Relaxed structures: amorphous Al80Si12Zr8 oxynitride with 39% N

A learned potential made each cell by melting and quenching, and DFT then relaxed it at 0 K.

A cell of the glass, with its volume free (Al34N22O34Si5Zr3), relaxed in r2SCAN+rVV10:
98
Lattice="10.2585 0 0 0 10.2585 0 0 0 10.2585" pbc="T T T"
N 2.643 5.766 0.052
N 10.128 7.532 0.07
Al 0.837 5.735 0.151
Al 5.165 1.548 0.334
Al 6.609 8.807 0.442
O 7.948 10.194 0.405
Al 7.993 1.704 0.53
N 7.972 5.371 0.644
N 2.315 9.177 0.675
O 5.266 9.902 0.689
Al 3.911 4.821 1.022
Al 0.645 2.643 1.07
Si 6.599 6.223 1.192
O 6.54 2.275 1.306
O 9.261 2.146 1.634
N 0.502 4.454 1.586
Al 9.13 7.787 1.615
O 5.338 5.44 1.844
O 3.783 1.336 1.899
N 7.227 7.789 1.898
Al 2.476 0.106 2.063
Al 9.021 4.993 2.135
O 1.178 1.323 2.205
O 3.032 3.902 2.506
O 9.791 9.068 2.657
Si 1.633 4.787 2.824
O 2.193 6.292 2.827
O 9.622 6.557 2.818
Al 6.855 2.972 2.913
Zr 9.593 0.794 3.22
Al 3.704 2.402 3.307
N 7.78 4.433 3.27
O 7.764 1.587 3.667
Al 6.642 8.241 3.652
O 2.658 9.613 3.73
O 5.381 2.418 3.842
O 5.049 7.485 3.973
Zr 2.896 7.502 4.194
Al 9.706 7.939 4.167
O 1.012 4.331 4.271
Al 7.952 5.525 4.628
O 6.52 9.731 4.61
Al 6.419 1.198 4.746
N 7.963 7.402 4.707
O 0.06 1.788 4.798
O 2.704 1.964 4.786
O 9.341 9.649 5.015
N 0.889 7.236 5.195
Al 2.711 0.161 5.394
O 3.732 5.842 5.401
Al 1.282 2.921 5.5
Al 5.328 6.607 5.522
Al 0.48 5.491 5.688
O 6.483 5.292 5.765
N 9.002 4.965 6.095
O 2.976 8.472 6.065
Al 9.929 0.687 6.178
O 6.418 1.941 6.323
Zr 7.828 8.692 6.388
O 1.246 10.12 6.404
O 4.186 0.356 6.46
N 5.857 7.961 6.622
N 1.661 4.448 6.713
Al 3.463 4.771 6.796
Al 1.14 8.323 6.759
Si 7.589 5.125 7.007
Al 4.381 8.929 7.015
O 0.413 2.235 7.165
O 9.64 8.027 7.34
N 8.524 0.518 7.353
Al 5.03 1.557 7.456
N 4.103 3.164 7.59
Al 7.508 2.186 7.79
O 7.632 6.493 7.949
N 4.582 5.72 8.099
Al 0.698 3.842 8.152
N 6.937 4.036 8.19
Al 5.888 7.313 8.417
O 1.701 7.868 8.494
Si 5.158 4.155 8.625
Al 9.292 6.911 8.687
N 4.276 8.386 8.722
Al 0.051 1.443 8.78
Al 7.635 0.033 8.879
N 6.244 1.276 8.875
N 9.979 5.171 8.945
O 7.176 8.639 8.886
Al 3.285 6.862 9.031
Al 3.116 2.632 9.213
N 8.787 2.453 9.29
O 0.328 10.082 9.303
O 3.719 0.999 9.357
Al 8.394 4.287 9.51
N 1.323 2.68 9.576
Si 1.059 8.75 9.87
Al 3.819 9.583 9.966
N 4.545 3.482 10.137
O 5.905 7.048 10.205

A cell of the glass, with its volume free (Al35N23O36Si5Zr4), relaxed in r2SCAN+rVV10:
103
Lattice="10.4719 0 0 0 10.4719 0 0 0 10.4719" pbc="T T T"
Al 6.968 3.875 0.073
O 4.549 6.316 0.248
Al 8.258 1.143 0.521
N 8.672 3.14 0.474
O 5.625 2.78 0.578
Al 3.069 5.617 0.834
Al 0.212 8.884 0.765
Al 6.109 6.824 0.864
Al 2.764 0.212 1.072
N 2.928 3.797 1.102
N 6.911 5.252 1.295
Si 5.53 9.815 1.367
O 10.385 5.381 1.497
O 6.885 0.331 1.581
O 6.213 8.357 1.744
Al 4.561 3.271 1.874
O 1.581 1.194 2.057
Al 9.255 4.066 2.073
O 9.068 1.258 2.218
N 4.14 10.135 2.245
O 2.666 6.267 2.417
O 0.567 8.079 2.472
O 8.688 8.79 2.498
Al 2.144 2.878 2.593
Al 0.889 6.342 2.686
Al 8.137 10.419 2.809
O 0.193 3.216 2.861
Si 6.596 5.185 2.972
Al 0.11 1.365 3.149
O 3.795 2.199 3.109
N 5.101 4.354 3.351
Al 7.25 8.117 3.414
O 6.235 6.675 3.517
N 8.118 4.586 3.597
Al 4.126 0.595 3.782
Al 3.544 5.494 3.845
O 2.368 4.129 3.888
Al 9.954 8.563 3.95
O 7.041 9.877 4.035
O 10.188 10.339 4.057
N 0.354 5.706 4.361
O 1.196 1.846 4.584
Al 0.75 3.752 4.572
O 5.489 1.358 4.727
Al 9.028 5.919 4.747
Al 4.89 3.095 4.839
N 8.438 7.629 4.783
O 9.15 2.47 5.109
Al 7.905 3.678 5.236
O 3.346 0.036 5.287
N 3.351 6.639 5.268
Al 6.533 0.174 5.515
Al 1.534 6.697 5.502
N 0.687 8.371 5.509
Zr 1.264 0.032 5.642
N 6.251 3.73 6.085
N 3.575 3.038 6.169
O 6.191 9.106 6.256
O 0.809 3.751 6.399
N 8.674 5.04 6.372
Al 7.536 7.852 6.439
Zr 4.444 7.912 6.535
Al 9.155 1.567 6.591
O 7.487 1.03 6.674
O 10.126 0.188 6.879
Si 2.131 2.935 7.023
Al 3.779 0.918 7.081
Al 7.003 5.072 7.191
N 6.176 6.71 7.159
Si 0.169 7.995 7.16
Al 10.233 4.948 7.306
N 0.945 6.374 7.319
N 1.943 1.309 7.448
Al 4.858 3.52 7.431
N 8.982 8.138 7.591
O 3.778 9.724 7.675
O 1.135 9.037 8.023
N 5.13 1.819 8.078
Al 7.075 2.057 8.123
N 9.16 2.273 8.257
O 4.385 4.95 8.375
Al 2.597 5.757 8.364
N 3.568 7.35 8.353
O 2.227 3.817 8.465
O 6.923 4.008 8.725
Zr 0.374 0.429 8.883
Al 5.176 6.535 8.879
Al 2.753 8.915 8.91
O 10.032 4.695 9.118
Zr 8.367 8.481 9.506
Si 9.703 3.116 9.58
O 7.066 1.242 9.671
O 6.649 7.285 9.725
Al 5.194 1.278 9.853
O 0.671 2.364 10.001
O 1.876 5.928 10.048
Al 2.396 2.89 10.052
O 3.382 1.445 10.327
Al 0.127 5.943 10.293
N 9.858 7.534 10.293
O 5.157 9.985 10.278
N 9.422 10.235 10.313
N 1.794 9.597 10.414

A cell of the glass, with its volume free (Al35N23O36Si6Zr3), relaxed in r2SCAN+rVV10:
103
Lattice="10.5351 0 0 0 10.5351 0 0 0 10.5351" pbc="T T T"
O 2.395 0.907 0.007
Al 6.773 3.498 0.134
N 8.691 7.26 0.065
Al 4.737 8.097 0.107
Al 5.935 0.337 0.237
O 8.604 3.526 0.35
O 0.397 8.752 0.611
N 4.594 6.476 0.944
N 9.167 0.261 1.069
O 1.658 2.878 1.168
Al 2.041 8.836 1.187
O 5.138 9.416 1.191
N 5.55 4.003 1.421
O 2.063 7.084 1.633
Si 8.344 7.19 1.749
Al 2.282 1.296 1.816
Al 8.878 4.178 2.019
O 7.777 5.608 2.043
Al 5.903 5.751 2.018
N 6.526 0.747 2.067
O 6.903 7.84 2.203
Al 8.28 1.222 2.333
N 1.886 10.126 2.348
Al 6.31 9.467 2.522
Zr 10.242 9.65 2.458
Al 1.36 3.803 2.61
O 10.451 4.877 2.553
O 2.98 4.504 2.779
N 9.551 7.668 2.764
N 3.695 1.787 2.924
Al 4.54 3.508 2.924
N 8.51 2.896 3.245
Zr 3.113 6.463 3.257
Al 5.369 1.131 3.508
O 9.378 0.52 3.689
N 1.129 2.331 3.663
O 5.154 5.595 3.708
Al 10.346 6.341 3.706
Al 2.374 9.614 4.037
O 3.714 8.327 4.126
Al 9.964 2.144 4.241
O 0.723 9.125 4.31
Si 2.616 1.948 4.404
N 5.604 2.752 4.417
N 6.06 9.996 4.366
N 1.47 6.364 4.488
Al 7.378 2.896 4.781
N 2.769 0.428 5.117
O 9.231 6.061 5.134
O 3.153 3.188 5.328
Al 5.923 5.622 5.31
O 6.364 7.347 5.325
Al 5.074 8.704 5.273
O 8.545 9.03 5.372
Si 7.322 10.288 5.595
N 7.78 1.353 5.742
O 7.293 4.487 5.749
Al 10.29 9.308 5.688
O 9.795 3.041 5.834
Al 8.114 7.345 5.819
Al 4.671 2.701 6.086
Si 1.343 6.724 6.16
O 10.293 0.286 6.532
Al 9.456 4.731 6.457
O 0.334 7.939 6.585
Al 3.165 0.079 6.823
O 2.822 6.887 6.788
O 4.393 9.28 6.793
Al 9.138 1.667 6.908
O 5.225 5.463 6.911
O 0.585 5.428 6.995
O 6.883 9.686 7.028
O 4.007 1.546 7.237
O 8.042 6.604 7.428
O 5.832 2.943 7.456
Al 6.78 4.372 7.635
Al 4.126 6.511 7.908
O 8.631 3.986 7.954
Al 0.237 0.036 8.232
N 1.996 10.346 8.191
Al 5.663 9.487 8.254
Al 1.337 5.176 8.629
N 9.43 1.331 8.741
Al 4.931 1.979 8.747
N 5.358 7.724 8.877
O 9.781 9.203 9
N 0.78 3.585 9.202
N 3.111 5.612 9.222
Zr 7.168 6.783 9.187
N 4.642 0.142 9.32
Al 9.576 3.111 9.329
N 6.359 4.902 9.444
Si 3 10.24 9.523
O 0.732 6.756 9.561
O 3.853 3.107 9.715
O 7.06 9.857 9.728
Al 8.677 0.013 9.868
O 6.341 1.957 9.968
Al 2.133 2.707 10.014
Si 10.147 7.918 10.007
N 2.992 8.643 10.227
Al 4.528 4.802 10.343
Al 2.449 6.841 10.373

A cell of the glass, with its volume free (Al35N23O36Si5Zr4), relaxed in r2SCAN+rVV10:
103
Lattice="10.4932 0 0 0 10.4932 0 0 0 10.4932" pbc="T T T"
N 7.374 9.662 0.433
O 1.156 7.224 0.485
Al 5.586 9.955 0.849
Al 9.36 2.997 0.884
O 8.503 4.567 0.852
N 3.737 6.025 0.883
N 2.555 0.866 1.022
O 7.906 1.974 1.011
N 10.371 9.819 1.048
Al 4.251 4.328 1.216
O 5.39 1.082 1.514
Al 8.022 6.234 1.737
Al 0.969 0.488 1.756
Al 8.816 9.405 1.846
O 0.12 2.189 1.89
O 2.73 3.469 1.88
Al 4.673 7.158 1.852
Al 3.789 1.701 2.039
O 4.864 8.881 1.975
O 9.221 7.596 2.117
Al 6.545 2.229 2.188
O 6.305 6.57 2.159
Al 0.511 7.045 2.189
N 5.479 3.744 2.473
N 0.539 5.358 2.869
Al 1.932 4.26 3.333
O 1.39 8.182 3.327
N 9.351 0.008 3.517
O 8.07 5.576 3.48
O 6.948 9.474 3.505
O 1.282 0.462 3.589
Al 10.262 1.869 3.635
O 4.257 7.138 3.576
O 7.068 1.524 3.817
N 3.978 1.891 3.811
Al 9.629 4.868 3.909
Al 5.342 8.783 3.866
O 8.989 3.131 3.969
Si 4.624 3.425 4.047
Zr 6.115 5.799 4.136
Al 0.382 9.46 4.184
Si 7.836 0.081 4.275
N 1.128 2.906 4.444
N 3.451 4.632 4.428
Al 2.883 8.006 4.393
Al 2.401 1.538 4.553
N 3.907 9.52 4.705
Al 7.513 2.835 4.975
N 5.974 3.843 5.055
O 6.137 7.621 5.106
N 9.981 5.181 5.709
O 2.575 7.059 5.845
O 8.092 0.203 5.867
N 0.428 8.733 5.863
Al 0.764 3.769 5.983
Al 3.169 5.425 6.09
Si 4.064 10.417 6.131
N 2.738 1.043 6.223
Al 10.173 7.041 6.198
O 7.191 5.663 6.398
O 8.615 7.86 6.452
Al 6.958 7.43 6.638
N 7.885 2.971 6.8
Al 8.603 4.707 6.824
N 5.562 0.241 6.927
Al 5.969 4.337 6.967
O 1.878 4.606 7.035
O 4.691 5.6 6.951
O 0.449 2.461 7.235
Zr 9.413 9.731 7.253
O 3.647 9.281 7.357
Si 1.721 1.29 7.513
Al 6.646 1.619 7.515
O 5.205 2.874 7.522
Zr 1.963 8.221 7.598
O 0.717 0.038 7.718
O 0.484 6.775 7.792
Al 5.195 9.453 8.216
Al 9.404 2.621 8.267
N 6.246 7.924 8.322
Al 0.672 5.153 8.418
O 8.467 1.062 8.52
N 9.308 4.575 8.507
Al 4.98 6.401 8.558
N 3.195 6.903 8.85
N 2.705 1.577 8.893
O 6.324 5.077 8.86
Al 4.529 2.266 8.988
N 9.353 8.73 8.986
O 6.163 1.49 9.33
O 1.827 9.199 9.479
Al 7.707 8.268 9.629
Al 7.948 5.165 9.674
O 10.264 2.531 9.906
N 1.607 4.81 9.935
O 4.572 9.882 9.86
Al 2.879 10.483 9.958
Al 7.636 0.838 10.111
Al 0.276 8.749 10.186
Si 2.465 6.275 10.264
O 4.098 3.229 10.358
Zr 1.835 2.876 10.488
O 7.829 6.736 10.463

A cell of the glass, with its volume free (Al34N22O34Si5Zr3), relaxed in r2SCAN+rVV10:
98
Lattice="10.3853 0 0 0 10.3853 0 0 0 10.3853" pbc="T T T"
Al 6.119 1.925 0.083
Al 2.771 8.466 0.226
Al 9.131 2.906 0.259
O 8.067 6.423 0.315
O 0.164 1.787 0.395
O 1.636 3.883 0.383
N 2.792 6.567 0.548
Al 10.303 0.009 0.736
O 7.772 1.898 0.806
O 5.589 6.058 1.073
O 1.208 9.19 1.176
N 7.236 9.432 1.244
Al 3.617 0.734 1.351
Al 9.671 6.049 1.371
N 4.994 1.954 1.515
O 3.851 9.3 1.543
N 9.39 4.149 1.551
Zr 7.09 7.493 1.713
Al 0.794 3.858 2.039
Al 7.859 0.609 2.151
Si 2.45 6.216 2.182
O 9.571 0.162 2.313
O 0.904 5.697 2.316
O 2.37 0.85 2.678
Al 8.165 4.6 2.826
Al 5.226 5.545 2.753
N 3.497 5.163 2.898
N 8.596 6.478 2.913
Si 5.464 2.537 3.039
O 2.52 7.623 3.016
Al 4.188 8.46 3.096
Zr 1.474 9.434 3.196
N 6.355 4.133 3.279
N 5.599 7.282 3.38
N 6.871 1.596 3.63
N 1.322 3.307 3.758
N 4.125 2.644 4.168
Al 2.939 4.162 4.246
Al 2.199 1.67 4.291
O 8.814 3.803 4.265
O 10.161 8.537 4.469
N 3.481 9.408 4.497
Al 9.267 6.969 4.557
O 0.869 0.389 4.707
Al 7.261 3.227 4.806
Al 0.04 3.986 4.926
Al 7 0.507 5.097
Al 6.146 7.647 5.082
O 6.13 9.4 5.076
O 8.661 0.259 5.161
O 10.374 5.775 5.29
Si 10.035 9.92 5.376
O 7.79 7.175 5.614
Al 4.625 10.259 5.702
O 2.585 4.881 5.882
Al 4.379 2.469 5.987
Al 3.354 8.196 5.984
N 2.668 1.724 6.184
O 1.796 7.64 6.214
N 5.753 1.276 6.295
O 4.94 7.279 6.371
Al 1.301 6.042 6.498
N 0.131 3.313 6.583
O 7.423 3.564 6.558
O 4.787 3.944 6.802
O 10.216 9.679 6.978
Si 1.441 2.437 7.155
N 3.989 9.493 7.208
Al 7.821 7.241 7.415
Al 8.932 3.088 7.482
Al 3.337 4.658 7.622
Al 6.629 1.425 7.943
N 8.446 1.369 7.886
O 9.495 7.022 7.924
Al 6.1 4.399 7.95
Al 5.186 8.382 8.027
O 7.343 5.667 8.141
Si 9.724 0.36 8.194
O 1.929 5.691 8.171
N 0.802 1.302 8.296
O 2.412 3.209 8.319
N 6.955 8.548 8.266
Zr 2.478 10.341 8.293
O 4.611 5.252 8.806
O 6.219 2.925 8.966
O 9.092 3.895 9.12
O 1.706 8.649 9.101
Al 8.867 5.724 9.237
Al 0.017 8.004 9.156
O 6.225 0.486 9.415
O 4.358 8.017 9.551
N 9.462 9.673 9.566
Al 7.44 9.551 9.735
Al 1.683 2.284 9.83
Al 1.596 5.535 9.914
N 2.896 0.843 10.054
N 0.059 6.428 10.149
Al 4.476 6.349 10.158

A cell of the glass, with its volume free (Al35N23O36Si5Zr4), relaxed in r2SCAN+rVV10:
103
Lattice="10.5313 0 0 0 10.5313 0 0 0 10.5313" pbc="T T T"
O 3.051 1.129 0.011
O 5.938 0.252 0.437
Si 9.692 10.003 0.377
Al 2.257 10.099 0.403
O 9.072 6.562 0.478
Al 4.657 1.429 0.621
N 6.197 7.896 0.642
Al 3.267 5.08 0.913
N 0.598 0 1.041
N 5.116 5.094 1.023
Al 0.524 6.638 1.015
O 7.297 3.744 1.077
O 2.366 6.552 1.215
Al 7.969 7.695 1.249
O 8.665 9.266 1.419
O 9.909 2.451 1.472
Al 9.137 4.074 1.509
Al 5.483 9.408 1.509
O 3.62 9.46 1.48
O 0.165 5.096 1.848
Al 5.593 6.657 1.933
O 0.565 7.961 2.135
O 4.787 2.319 2.156
Al 5.881 3.788 2.196
Al 0.267 1.177 2.404
O 2.814 4.332 2.51
O 7.375 6.882 2.821
Zr 2.411 8.014 2.842
Al 3.303 2.681 3.032
N 1.849 1.643 3.127
N 6.272 9.57 3.221
O 8.611 4.399 3.252
Al 1.232 4.95 3.271
N 4.555 7.264 3.337
Al 7.686 0.27 3.72
N 5.773 4.509 3.826
N 9.56 0.942 3.85
Al 7.375 8.204 4.144
O 7.046 1.853 4.152
Al 7.438 5.34 4.283
N 1.965 6.41 4.263
Al 4.842 8.957 4.325
O 3.125 9.344 4.397
N 0.59 3.742 4.547
Zr 9.069 2.887 4.618
Zr 3.963 5.502 4.561
Si 1.653 2.347 4.663
O 8.384 9.457 4.757
N 3.28 3.068 4.86
Al 6.12 3.095 5.039
O 0.709 9.055 5.125
Al 9.903 10.205 5.218
N 7.659 6.885 5.487
N 7.577 4.026 5.667
Al 1.202 7.377 5.668
Al 2.212 9.953 5.837
O 10.317 6.236 5.893
N 1.504 1.241 5.98
N 5.636 9.008 6.007
Al 0.359 4.484 6.259
N 4.745 6.036 6.255
Al 3.537 2.028 6.389
O 5.333 2.483 6.439
Al 6.07 7.296 6.457
O 3.702 0.197 6.591
N 9.778 3.032 6.687
Si 8.938 6.775 6.688
O 9.672 0.178 6.987
N 1.957 8.211 7.229
Al 0.245 1.615 7.333
Si 4.986 9.952 7.298
O 1.598 4.794 7.367
O 9.542 8.148 7.403
Zr 8.077 3.76 7.58
N 8.734 5.67 7.935
Al 4.892 5.786 8.047
O 3.516 2.557 8.078
O 5.674 0.649 8.168
O 6.277 6.953 8.204
Al 5.367 2.479 8.253
Al 8.978 9.726 8.328
O 5.861 4.394 8.538
Si 3.142 8.038 8.575
Al 0.632 8.116 8.62
N 4.521 8.967 8.6
O 7.224 2.335 8.76
O 7.319 9.405 8.828
Al 2.039 5.33 8.912
N 0.749 1.938 9.015
N 3.474 6.417 8.998
Al 2.4 2.42 9.434
Al 6.06 8.256 9.35
Al 7.038 0.626 9.48
Al 9.463 5.645 9.547
O 0.614 6.399 9.544
O 9.992 8.939 9.63
O 2.057 8.769 9.684
N 8.857 0.633 9.927
O 5.127 2.667 10.085
O 9.386 3.985 10.1
Al 9.928 2.165 10.189
O 2.446 4.104 10.167
Al 6.097 4.112 10.286
